Relaxed structures: Im-3m Na(111) on Cmcm YGe3(001)

4 cells of Na(111) on 3 of YGe3(001), with [1-10] along [100]; the film is strained by +2.7% and +1.4% in the plane and −1.0% along its normal. The learned potential PET-MAD placed the film on the substrate, for up to three pairs of terminations. DFT then relaxed up to 6 Å on each side of the interface, with the rest of the substrate held and the rest of the film rigid, and the same atoms of each slab alone.

The interface (Ge54Na40Y18), relaxed in r2SCAN+rVV10:
112
Lattice="-11.9949 0 0 -5.9974 -10.5226 0 0 0 34.56" pbc="T T F"
Ge -15.994 -9.979 6.532
Ge -11.996 -9.979 6.532
Ge -7.997 -9.979 6.532
Y -11.991 -1.661 6.71
Y -7.992 -1.661 6.71
Y -3.994 -1.661 6.71
Ge -13.987 -3.856 6.808
Ge -9.988 -3.856 6.808
Ge -5.99 -3.856 6.808
Ge -13.991 -6.263 6.957
Ge -9.992 -6.263 6.957
Ge -5.994 -6.263 6.957
Y -13.995 -8.765 8.542
Y -9.997 -8.765 8.542
Y -5.998 -8.765 8.542
Ge -11.985 -4.053 8.538
Ge -7.987 -4.053 8.538
Ge -3.989 -4.053 8.538
Ge -11.997 -6.526 8.695
Ge -7.999 -6.526 8.695
Ge -4.001 -6.526 8.695
Ge -9.993 -0.712 8.663
Ge -5.995 -0.712 8.663
Ge -1.996 -0.712 8.663
Ge -15.993 -9.73 10.624
Ge -11.995 -9.73 10.624
Ge -7.997 -9.73 10.624
Y -11.992 -1.76 10.611
Y -7.994 -1.76 10.611
Y -3.996 -1.76 10.611
Ge -13.987 -6.471 10.67
Ge -9.989 -6.471 10.67
Ge -5.99 -6.471 10.67
Ge -13.995 -4 10.767
Ge -9.996 -4 10.767
Ge -5.998 -4 10.767
Y -13.986 -8.761 12.55
Y -10.01 -8.76 12.532
Y -5.989 -8.768 12.525
Ge -11.979 -4.039 12.53
Ge -7.99 -4.046 12.513
Ge -3.999 -4.047 12.513
Ge -12.009 -6.493 12.57
Ge -8.009 -6.5 12.568
Ge -3.977 -6.499 12.56
Ge -9.978 -0.841 12.567
Ge -5.991 -0.843 12.565
Ge -1.988 -0.832 12.56
Ge -8.006 -9.715 14.42
Ge -15.987 -9.769 14.463
Ge -11.995 -9.8 14.484
Ge -10.034 -6.46 14.55
Ge -5.944 -6.472 14.5
Ge -13.969 -6.412 14.576
Y -11.988 -1.76 14.612
Y -7.995 -1.785 14.639
Y -4 -1.772 14.605
Ge -5.984 -3.997 14.743
Ge -10.02 -3.989 14.88
Ge -13.988 -3.952 15.035
Ge -7.962 -6.742 16.166
Y -10.008 -8.862 16.348
Y -6.002 -8.862 16.329
Y -13.983 -8.781 16.288
Ge -4.024 -6.654 16.302
Ge -11.982 -6.632 16.361
Ge -7.916 -4.3 16.426
Ge -2.024 -0.475 16.499
Ge -4.14 -4.16 16.563
Ge -11.926 -4.132 16.696
Ge -6.01 -0.503 16.669
Ge -9.958 -0.434 16.655
Na -9.581 -2.824 18.121
Na -9.792 -5.862 18.238
Na -14.108 -5.365 18.174
Na -6.271 -2.896 18.341
Na -12.228 -1.506 18.329
Na -6.059 -5.894 18.445
Na -3.539 -1.833 18.415
Na -7.965 -0.324 19.078
Na -16.021 -8.387 19.239
Na -12.095 -8.03 19.264
Na -8.07 -9.023 19.572
Na -11.817 -4.149 20.308
Na -8.319 -5.447 21.295
Na -5.192 -0.304 21.318
Na -14.817 -5.657 21.44
Na -11.203 -0.416 21.408
Na -2.295 -2.078 22.223
Na -8.277 -2.114 22.268
Na -5.59 -7.441 22.435
Na -11.308 -7.247 22.514
Na -14.369 -9.097 23.628
Na -8.371 -9.097 23.628
Na -11.37 -3.835 23.628
Na -5.373 -3.835 23.628
Na -14.368 -5.595 24.854
Na -8.37 -5.595 24.854
Na -11.369 -0.334 24.854
Na -5.372 -0.334 24.854
Na -11.365 -7.356 26.184
Na -5.367 -7.356 26.184
Na -8.366 -2.094 26.184
Na -2.369 -2.094 26.184
Na -14.362 -9.125 27.14
Na -8.365 -9.125 27.14
Na -11.363 -3.864 27.14
Na -5.366 -3.864 27.14
Na -14.363 -5.631 28.262
Na -8.365 -5.631 28.262
Na -11.364 -0.37 28.262
Na -5.366 -0.37 28.262

The strained slab of Im-3m Na(111) alone (Na40), relaxed in r2SCAN+rVV10:
40
Lattice="-11.9949 0 0 -5.9974 -10.5226 0 0 0 24" pbc="T T F"
Na -14.357 -5.533 6.82
Na -8.328 -5.537 6.819
Na -5.325 -0.253 6.812
Na -11.375 -0.238 6.825
Na -11.341 -7.279 8.028
Na -8.35 -2.017 7.999
Na -2.349 -2.04 8.037
Na -5.347 -7.287 8.052
Na -14.337 -9.056 8.907
Na -8.345 -9.061 8.915
Na -11.335 -3.794 8.906
Na -5.352 -3.795 8.911
Na -14.341 -5.558 10.265
Na -8.345 -5.562 10.263
Na -11.339 -0.299 10.263
Na -5.348 -0.301 10.264
Na -11.343 -7.328 11.537
Na -5.346 -7.325 11.549
Na -8.345 -2.066 11.527
Na -2.348 -2.061 11.54
Na -14.34 -9.089 12.554
Na -8.343 -9.089 12.554
Na -11.342 -3.828 12.554
Na -5.344 -3.828 12.554
Na -14.339 -5.588 13.78
Na -8.342 -5.588 13.78
Na -11.341 -0.326 13.78
Na -5.343 -0.326 13.78
Na -11.336 -7.348 15.11
Na -5.339 -7.348 15.11
Na -8.338 -2.087 15.11
Na -2.34 -2.087 15.11
Na -14.334 -9.117 16.066
Na -8.336 -9.117 16.066
Na -11.335 -3.856 16.066
Na -5.337 -3.856 16.066
Na -14.334 -5.624 17.188
Na -8.337 -5.624 17.188
Na -11.335 -0.363 17.188
Na -5.338 -0.363 17.188
